Relaxed structures from a DFT study of these cases:
- the reaction C6H11O* + H2O → C6H12O + OH* at a full inhibitor layer of 3-hexyne (bound by hexyne + H* → C6H11*; 2.5 per nm²) on amorphous HfO2 with 6.7 OH per nm²
- H2O adsorbed on a full inhibitor layer of 3-hexyne (bound by hexyne + H* → C6H11*; 2.5 per nm²) on amorphous HfO2 with 6.7 OH per nm²

They can include metastable forms and reference structures, such as a clean host or a free molecule. Learned potentials proposed many of the starting structures, and made any amorphous part.

A slab (C18H46Hf28O64), relaxed in r2SCAN+rVV10 with the first 49 atoms held:
156
Lattice="11.0452 0 0 -0.3012 10.8186 0 0 0 32.5" pbc="T T F"
H 3.936 6.808 6
O 4.147 7.473 6.655
H 0.503 1.544 7.021
H 2.618 3.776 7.005
O 1.034 0.885 7.479
O 1.971 3.436 7.627
H 6.892 8.544 7.691
O 1.544 9.102 7.869
O 9.528 8.735 8.066
Hf 3.057 7.979 8.209
H 4.377 10.627 8.22
O 2.018 6.307 8.3
O 4.565 9.685 8.312
O 6.901 8.257 8.61
Hf -0.088 9.996 8.559
O 10.165 4.413 8.75
Hf 2.333 1.742 8.914
O 4.261 1.958 8.916
Hf 1.026 4.792 8.981
H 6.879 6.044 8.958
O 9.872 0.572 9.287
O 6.962 5.309 9.578
O 7.571 2.533 9.751
Hf 8.725 8.243 9.782
O 1.72 0.124 9.932
Hf 5.617 9.168 10.042
O 1.548 3.061 10.13
Hf 8.717 4.309 10.109
O 3.958 7.954 10.117
Hf 5.618 2.347 10.356
O 9.403 6.454 10.389
O 10.53 9.066 10.431
O 5.564 0.263 10.567
Hf 8.797 1.012 10.78
O 7.66 9.826 10.836
O 0.983 5.385 10.872
O 5.046 4.194 10.951
O 6.887 7.56 10.973
O 9.74 2.813 11.216
Hf 6.206 5.764 11.69
O 1.466 8.172 11.661
Hf 0.733 10.249 11.7
Hf -0.152 6.857 11.828
Hf 0.517 3.438 11.92
O 7.726 4.499 11.956
O 4.279 2.079 12.061
O 6.846 1.814 12.203
Hf 3.387 7.977 12.179
O 5.192 9.052 12.168
O 9.958 0.171 12.264
O 0.985 1.483 12.332
O 4.175 6.118 12.35
Hf 5.185 0.306 12.644
O 10.288 5.042 12.594
O 2.79 10.167 12.568
Hf 4.039 3.978 12.785
O 9.413 8.113 12.779
Hf 7.391 8.685 12.755
O 2.087 3.922 13.155
O 6.788 6.866 13.446
O 6.704 10.454 13.494
Hf 7.479 3.14 13.603
O 5.783 4.281 13.614
O 0.447 9.912 13.728
O 0.4 6.882 13.908
Hf 10.781 1.065 13.98
O -0.07 3.154 14.212
O 8.856 1.735 14.272
O 3.059 8.089 14.28
O 4.45 0.12 14.532
Hf 10.197 5.165 14.576
Hf 10.137 8.608 14.737
O 8.258 4.702 14.828
Hf 2.248 10.114 14.758
O 7.966 8.782 14.865
O 1.591 1.231 15.031
O 6.525 1.877 15.01
H 5.779 4.824 14.987
H 4.661 7.948 15.012
Hf 1.835 3.353 15.134
O 3.157 5.21 15.095
Hf 7.911 0.146 15.154
O 3.893 2.882 15.173
Hf 7.37 6.677 15.423
Hf 1.874 6.807 15.405
O 9.636 10.547 15.404
O 9.45 6.844 15.55
O 5.46 8.007 15.59
O 0.718 5.059 15.818
O 5.866 5.242 15.918
O 0.984 8.636 15.867
Hf 4.913 1.384 16.05
H 5.129 7.979 16.497
O 3.137 10.71 16.7
O 6.61 0.108 16.792
Hf 4.148 4.668 16.843
H 1.102 1.271 17.17
O 2.351 3.493 17.233
O 3.029 6.563 17.163
O 7.267 7.193 17.355
H 6.252 10.133 17.366
H 2.861 0.011 17.463
O 5.006 2.818 17.587
H 9.201 9.032 17.563
H 3.049 6.933 18.049
C 1.124 1.71 18.165
H 7.121 4.596 18.191
H 9.607 6.621 18.214
C 1.76 2.883 18.309
H 5.642 2.982 18.308
C 7.382 8.162 18.254
C 8.799 8.61 18.494
H 0.854 9.796 18.46
H 1.042 5.468 18.635
H 9.046 2.929 18.651
O 4.737 5.35 18.661
H 5.352 8.147 18.706
C 9.68 7.438 18.932
C 6.298 8.655 18.897
H 10.473 0.711 18.967
H 10.725 7.741 18.996
H 4.954 0.062 19.135
C 0.476 0.892 19.235
C 6.861 4.534 19.246
H 8.83 9.409 19.236
C 0.87 10.357 19.401
H 7.838 1.978 19.519
H 10.91 4.536 19.549
C 0.901 4.878 19.542
C 8.586 2.769 19.631
C 1.862 3.687 19.563
H 2.888 4.055 19.646
C 5.629 4.964 19.589
H 1.912 10.494 19.705
H 7.057 10.466 19.775
H 9.368 7.066 19.91
C 6.288 9.712 19.967
C 4.93 10.399 20.077
H 0.463 1.42 20.19
C 7.946 4.054 20.153
H 8.729 4.818 20.242
H 0.377 9.744 20.158
H 9.363 2.41 20.307
H 4.15 9.671 20.314
H 1.668 3.058 20.433
H 1.054 5.526 20.408
H 3.66 6.638 20.614
H 5.228 0.343 20.859
H 6.536 9.276 20.945
C 5.109 5.069 20.998
H 7.57 3.884 21.164
H 4.352 4.292 21.157
H 5.233 7.226 21.155
C 4.493 6.436 21.29
H 5.913 4.868 21.706
H 4.119 6.484 22.314

A slab (C18H46Hf28O64), relaxed in r2SCAN+rVV10 with the first 49 atoms held:
156
Lattice="11.0452 0 0 -0.3012 10.8186 0 0 0 32.5" pbc="T T F"
H 3.936 6.808 6
O 4.147 7.473 6.655
H 0.503 1.544 7.021
H 2.618 3.776 7.005
O 1.034 0.885 7.479
O 1.971 3.436 7.627
H 6.892 8.544 7.691
O 1.544 9.102 7.869
O 9.528 8.735 8.066
Hf 3.057 7.979 8.209
H 4.377 10.627 8.22
O 2.018 6.307 8.3
O 4.565 9.685 8.312
O 6.901 8.257 8.61
Hf -0.088 9.996 8.559
O 10.165 4.413 8.75
Hf 2.333 1.742 8.914
O 4.261 1.958 8.916
Hf 1.026 4.792 8.981
H 6.879 6.044 8.958
O 9.872 0.572 9.287
O 6.962 5.309 9.578
O 7.571 2.533 9.751
Hf 8.725 8.243 9.782
O 1.72 0.124 9.932
Hf 5.617 9.168 10.042
O 1.548 3.061 10.13
Hf 8.717 4.309 10.109
O 3.958 7.954 10.117
Hf 5.618 2.347 10.356
O 9.403 6.454 10.389
O 10.53 9.066 10.431
O 5.564 0.263 10.567
Hf 8.797 1.012 10.78
O 7.66 9.826 10.836
O 0.983 5.385 10.872
O 5.046 4.194 10.951
O 6.887 7.56 10.973
O 9.74 2.813 11.216
Hf 6.206 5.764 11.69
O 1.466 8.172 11.661
Hf 0.733 10.249 11.7
Hf -0.152 6.857 11.828
Hf 0.517 3.438 11.92
O 7.726 4.499 11.956
O 4.279 2.079 12.061
O 6.846 1.814 12.203
Hf 3.387 7.977 12.179
O 5.192 9.052 12.168
O 9.966 0.175 12.259
O 0.995 1.488 12.332
O 4.181 6.124 12.359
Hf 5.186 0.305 12.641
O 10.284 5.045 12.593
O 2.789 10.173 12.573
Hf 4.043 3.963 12.801
O 9.412 8.123 12.781
Hf 7.389 8.678 12.755
O 2.083 3.963 13.147
O 6.813 6.856 13.443
O 6.711 10.457 13.489
Hf 7.483 3.156 13.596
O 5.793 4.297 13.615
O 0.446 9.914 13.727
O 0.395 6.887 13.911
Hf 10.785 1.069 13.974
O -0.063 3.157 14.199
O 8.863 1.75 14.26
O 3.046 8.089 14.281
O 4.479 0.068 14.541
Hf 10.192 5.169 14.576
Hf 10.133 8.613 14.736
O 8.259 4.699 14.842
Hf 2.244 10.114 14.76
O 7.955 8.791 14.875
O 1.587 1.233 15.029
O 6.531 1.881 15.011
O 3.884 2.855 15.031
H 5.778 4.843 14.985
H 4.622 7.949 15.004
Hf 7.918 0.164 15.14
Hf 1.837 3.358 15.115
O 3.159 5.221 15.122
Hf 7.365 6.7 15.44
Hf 1.863 6.812 15.415
O 9.634 10.556 15.399
O 9.45 6.85 15.541
O 5.421 7.985 15.582
O 0.715 5.053 15.814
O 5.855 5.273 15.913
O 0.981 8.648 15.868
H 5.45 8.879 15.95
Hf 4.884 1.423 16.005
O 6.563 0.037 16.732
O 3.127 10.752 16.693
Hf 4.144 4.744 16.872
H 1.081 1.267 17.145
O 2.397 3.462 17.197
O 2.934 6.535 17.215
H 2.845 0.091 17.446
O 7.341 7.243 17.356
H 6.305 10.168 17.436
O 5.009 2.864 17.541
H 9.334 9.018 17.605
H 3.056 7.01 18.041
C 1.158 1.689 18.144
H 7.134 4.617 18.144
H 5.675 3.025 18.237
H 9.679 6.586 18.195
C 1.833 2.841 18.284
C 7.483 8.195 18.268
C 8.916 8.585 18.525
H 0.909 9.775 18.478
H 9.004 2.87 18.551
H 1.107 5.404 18.721
O 4.772 5.417 18.672
H 5.447 8.284 18.665
C 9.761 7.381 18.937
C 6.412 8.732 18.9
H 10.522 0.689 18.969
H 10.813 7.657 19.023
H 5.175 0.218 19.184
C 0.525 0.879 19.23
C 6.891 4.549 19.204
H 8.97 9.366 19.285
H 7.771 1.961 19.432
C 0.926 10.349 19.411
C 8.554 2.718 19.537
C 2.001 3.611 19.553
H 3.027 3.985 19.591
C 1.029 4.792 19.621
C 5.677 5.007 19.576
H -0.002 4.437 19.69
H 1.969 10.495 19.708
H 7.251 10.48 19.839
H 9.429 6.987 19.9
C 6.441 9.762 19.999
C 7.977 4.023 20.084
C 5.117 10.514 20.113
H 0.512 1.42 20.178
H 9.326 2.318 20.195
H 8.791 4.755 20.161
H 0.438 9.745 20.179
H 4.299 9.819 20.32
H 1.865 2.955 20.414
H 1.235 5.422 20.489
H 3.781 6.733 20.652
H 5.445 0.433 20.917
C 5.189 5.118 20.996
H 6.654 9.289 20.968
H 7.617 3.858 21.101
H 4.409 4.367 21.165
H 5.384 7.271 21.155
C 4.623 6.503 21.306
H 6 4.887 21.686
H 4.277 6.558 22.34

A slab (C18H44Hf28O63), relaxed in r2SCAN+rVV10 with the first 49 atoms held:
153
Lattice="11.0452 0 0 -0.3012 10.8186 0 0 0 32.5" pbc="T T F"
H 3.936 6.808 6
O 4.147 7.473 6.655
H 0.503 1.544 7.021
H 2.618 3.776 7.005
O 1.034 0.885 7.479
O 1.971 3.436 7.627
H 6.892 8.544 7.691
O 1.544 9.102 7.869
O 9.528 8.735 8.066
Hf 3.057 7.979 8.209
H 4.377 10.627 8.22
O 2.018 6.307 8.3
O 4.565 9.685 8.312
O 6.901 8.257 8.61
Hf -0.088 9.996 8.559
O 10.165 4.413 8.75
Hf 2.333 1.742 8.914
O 4.261 1.958 8.916
Hf 1.026 4.792 8.981
H 6.879 6.044 8.958
O 9.872 0.572 9.287
O 6.962 5.309 9.578
O 7.571 2.533 9.751
Hf 8.725 8.243 9.782
O 1.72 0.124 9.932
Hf 5.617 9.168 10.042
O 1.548 3.061 10.13
Hf 8.717 4.309 10.109
O 3.958 7.954 10.117
Hf 5.618 2.347 10.356
O 9.403 6.454 10.389
O 10.53 9.066 10.431
O 5.564 0.263 10.567
Hf 8.797 1.012 10.78
O 7.66 9.826 10.836
O 0.983 5.385 10.872
O 5.046 4.194 10.951
O 6.887 7.56 10.973
O 9.74 2.813 11.216
Hf 6.206 5.764 11.69
O 1.466 8.172 11.661
Hf 0.733 10.249 11.7
Hf -0.152 6.857 11.828
Hf 0.517 3.438 11.92
O 7.726 4.499 11.956
O 4.279 2.079 12.061
O 6.846 1.814 12.203
Hf 3.387 7.977 12.179
O 5.192 9.052 12.168
O 9.961 0.174 12.265
O 0.99 1.488 12.341
O 4.177 6.121 12.349
Hf 5.18 0.304 12.635
O 10.29 5.045 12.601
O 2.784 10.18 12.556
Hf 7.39 8.697 12.747
Hf 4.037 3.959 12.808
O 9.413 8.105 12.799
O 2.074 3.966 13.146
O 6.768 6.891 13.474
O 6.715 10.466 13.479
Hf 7.488 3.153 13.586
O 5.806 4.324 13.585
O 0.447 9.911 13.734
O 0.394 6.879 13.931
Hf 10.787 1.069 13.987
O -0.065 3.163 14.209
O 8.865 1.757 14.279
O 2.993 8.1 14.258
O 4.475 0.058 14.522
Hf 10.231 5.165 14.588
O 8.277 4.724 14.835
Hf 10.151 8.619 14.754
Hf 2.261 10.083 14.753
H 5.739 4.967 14.861
O 7.934 8.775 14.854
O 6.518 1.896 14.962
O 3.887 2.852 14.953
Hf 7.903 0.17 15.141
O 1.567 1.238 15.056
Hf 1.847 3.345 15.118
O 3.16 5.214 15.11
Hf 7.445 6.699 15.391
Hf 1.896 6.823 15.415
O 9.619 10.543 15.396
O 9.481 6.849 15.615
O 0.74 5.044 15.835
O 5.811 5.413 15.793
O 0.978 8.641 15.887
Hf 4.88 1.418 15.967
O 6.566 0.139 16.729
O 3.119 10.768 16.678
Hf 4.194 4.761 16.828
H 8.905 3.139 17.096
O 6.911 7.527 17.11
O 2.465 3.435 17.193
O 3.005 6.527 17.227
H 1.085 1.262 17.285
H 6.132 10.189 17.33
H 2.815 0.154 17.403
O 5.08 2.896 17.446
H 7.183 4.723 17.487
H 9.431 8.192 17.694
H 4.741 8.671 17.746
H 5.86 3.063 18.013
H 3.177 7.037 18.023
C 8.973 2.859 18.153
H 8.905 9.795 18.238
C 1.299 1.677 18.269
H 8.329 1.986 18.302
C 2.012 2.815 18.328
C 6.684 8.14 18.266
H 10.006 2.573 18.355
C 5.498 8.738 18.527
C 7.215 4.563 18.562
O 5.012 5.371 18.593
C 9.103 8.768 18.56
H 1.145 9.775 18.728
H 1.253 5.334 18.885
H 4.724 0.498 19.004
C 8.526 4.029 19.036
H 9.289 4.817 18.965
C 6.096 4.905 19.239
C 7.866 8.132 19.194
H 10.758 0.679 19.277
H 9.93 8.793 19.27
C 0.774 0.9 19.438
H 8.085 7.088 19.444
H 3.333 3.98 19.502
H 6.395 0.501 19.566
C 2.321 3.575 19.579
C 1.218 10.394 19.628
C 5.394 0.116 19.778
C 1.327 4.722 19.787
C 5.092 9.403 19.812
H 2.275 10.576 19.833
H 0.332 4.331 20.006
H 8.496 3.723 20.085
H 7.619 8.647 20.124
H 4.081 9.064 20.072
H 0.825 1.487 20.358
H 2.313 2.907 20.442
H 0.806 9.819 20.46
H 1.636 5.363 20.616
H 5.728 9.069 20.634
H 5.064 0.532 20.734
C 5.907 4.773 20.723
H 5.126 4.023 20.898
H 4.597 6.488 20.896
H 6.821 4.393 21.182
H 6.281 6.834 21.283
C 5.49 6.088 21.378
H 5.28 5.946 22.439

A slab (C12H34Hf28O63), relaxed in r2SCAN+rVV10 with the first 49 atoms held:
137
Lattice="11.0452 0 0 -0.3012 10.8186 0 0 0 32.5" pbc="T T F"
H 3.936 6.808 6
O 4.147 7.473 6.655
H 0.503 1.544 7.021
H 2.618 3.776 7.005
O 1.034 0.885 7.479
O 1.971 3.436 7.627
H 6.892 8.544 7.691
O 1.544 9.102 7.869
O 9.528 8.735 8.066
Hf 3.057 7.979 8.209
H 4.377 10.627 8.22
O 2.018 6.307 8.3
O 4.565 9.685 8.312
O 6.901 8.257 8.61
Hf -0.088 9.996 8.559
O 10.165 4.413 8.75
Hf 2.333 1.742 8.914
O 4.261 1.958 8.916
Hf 1.026 4.792 8.981
H 6.879 6.044 8.958
O 9.872 0.572 9.287
O 6.962 5.309 9.578
O 7.571 2.533 9.751
Hf 8.725 8.243 9.782
O 1.72 0.124 9.932
Hf 5.617 9.168 10.042
O 1.548 3.061 10.13
Hf 8.717 4.309 10.109
O 3.958 7.954 10.117
Hf 5.618 2.347 10.356
O 9.403 6.454 10.389
O 10.53 9.066 10.431
O 5.564 0.263 10.567
Hf 8.797 1.012 10.78
O 7.66 9.826 10.836
O 0.983 5.385 10.872
O 5.046 4.194 10.951
O 6.887 7.56 10.973
O 9.74 2.813 11.216
Hf 6.206 5.764 11.69
O 1.466 8.172 11.661
Hf 0.733 10.249 11.7
Hf -0.152 6.857 11.828
Hf 0.517 3.438 11.92
O 7.726 4.499 11.956
O 4.279 2.079 12.061
O 6.846 1.814 12.203
Hf 3.387 7.977 12.179
O 5.192 9.052 12.168
O 9.965 0.166 12.261
O 0.988 1.486 12.341
O 4.174 6.116 12.343
O 2.794 10.177 12.55
Hf 5.17 0.299 12.628
O 10.3 5.045 12.609
Hf 7.394 8.707 12.739
Hf 4.032 3.969 12.789
O 9.415 8.101 12.789
O 2.079 3.922 13.154
O 6.762 6.901 13.466
O 6.698 10.467 13.489
Hf 7.497 3.145 13.598
O 5.8 4.296 13.571
O 0.457 9.914 13.736
O 0.385 6.888 13.935
Hf 10.795 1.069 13.991
O 8.868 1.739 14.246
O -0.067 3.162 14.229
O 2.997 8.109 14.253
O 4.45 0.141 14.512
Hf 10.219 5.17 14.598
O 8.277 4.707 14.821
H 5.759 4.959 14.805
Hf 10.156 8.613 14.754
O 7.961 8.789 14.827
Hf 2.267 10.092 14.755
Hf 7.915 0.156 15.142
O 1.58 1.244 15.065
O 6.572 1.904 15.071
O 3.914 2.882 15.083
Hf 1.846 3.349 15.14
O 3.157 5.214 15.07
Hf 7.415 6.742 15.384
Hf 1.899 6.828 15.409
O 9.635 10.543 15.405
O 9.458 6.859 15.633
O 5.816 5.407 15.738
O 0.741 5.054 15.834
O 0.986 8.641 15.887
Hf 4.909 1.392 16.026
O 3.145 10.721 16.683
O 6.225 10.763 16.685
Hf 4.212 4.735 16.766
H 9.046 3.014 16.908
O 6.573 7.777 16.88
H 6.106 9.832 16.96
O 2.458 3.486 17.222
H 7.192 4.435 17.186
O 3.023 6.505 17.198
H 2.865 0.042 17.44
H 1.171 1.287 17.356
O 5.079 2.889 17.52
H 6.013 7.275 17.487
C 9.176 2.936 17.994
H 3.179 7.022 17.992
H 5.868 3.073 18.06
H 10.221 2.695 18.191
C 7.384 4.636 18.236
C 1.415 1.689 18.339
H 8.553 2.104 18.34
C 2.087 2.851 18.375
H 9.484 5.024 18.372
O 5.201 5.537 18.392
H 0.853 9.783 18.523
C 8.764 4.247 18.666
C 6.391 5.221 18.946
H 1.335 5.376 18.922
C 0.914 0.893 19.503
H 10.862 0.875 19.482
H 3.441 4.038 19.498
C 1.112 10.264 19.471
C 2.43 3.631 19.606
H 2.2 10.225 19.587
H 8.844 4.155 19.753
C 1.433 4.773 19.827
H 7.316 7.615 19.972
H 0.445 4.376 20.069
H 5.556 7.58 20.089
H 0.669 9.673 20.274
C 6.494 5.646 20.38
H 1.19 1.361 20.451
H 2.451 2.975 20.478
C 6.476 7.171 20.509
H 1.753 5.421 20.645
H 7.404 5.244 20.828
H 5.642 5.225 20.925
H 6.535 7.475 21.556

A molecule (C6H12O), relaxed in r2SCAN+rVV10:
19
C6H12O
O -0.613 -1.064 -1.231
H -0.257 0.498 1.698
C 1.883 -2.064 -0.061
C 0.55 -1.859 0.659
C -0.265 -0.764 0.059
C -0.61 0.369 0.681
C -1.398 1.49 0.078
C -0.519 2.651 -0.398
H 1.722 -2.305 -1.112
H 2.447 -2.88 0.393
H 2.491 -1.159 -0.011
H 0.717 -1.63 1.713
H -0.031 -2.787 0.616
H -2.015 1.137 -0.759
H -2.116 1.864 0.813
H 0.071 3.048 0.43
H -1.119 3.466 -0.807
H 0.18 2.318 -1.167
H -1.118 -0.328 -1.594
